Relaxed surfaces of RbLiO (Pnma)

Miller indices refer to the conventional cell with roughly a = 6.6 Å, b = 3.5 Å, c = 8.9 Å. A slab's termination, or an adsorbate's site, needn't be the most stable one. Unless it was free, the lattice is the bulk crystal's, which may come from another functional.

A (102) slab (12 Li, 12 O and 12 Rb atoms), relaxed in r2SCAN:
36
Lattice="3.4935 0 0 0 15.7841 0 0 0 26.1278" pbc="T T F"
Rb 0.873 0.599 8.036
Li 2.62 13.451 8.028
O 0.873 13.707 8.509
Rb 0.873 4.334 8.906
Li 0.873 7.166 9.113
O 2.62 6.347 9.375
Rb 2.62 10.99 9.837
O 2.62 1.63 9.902
Li 2.62 8.16 9.955
O 0.873 8.829 10.109
Li 0.873 1.919 10.605
Rb 2.62 14.562 10.744
Li 2.62 3.041 11.385
Rb 0.873 6.156 11.849
O 0.873 3.24 11.956
Rb 0.873 9.48 12.723
Li 0.873 12.508 12.684
O 2.62 11.84 12.779
O 0.873 14.335 13.349
Rb 2.62 0.911 13.404
Li 2.62 13.667 13.443
O 2.62 7.15 14.171
Rb 2.62 4.234 14.279
Li 0.873 7.349 14.743
Rb 0.873 11.613 15.384
Li 2.62 8.471 15.523
O 2.62 1.562 16.019
Li 0.873 2.231 16.173
O 0.873 8.76 16.226
Rb 0.873 15.185 16.291
O 0.873 4.043 16.753
Li 2.62 3.224 17.015
Rb 2.62 6.057 17.221
O 2.62 12.468 17.619
Rb 2.62 9.791 18.091
Li 0.873 12.724 18.1
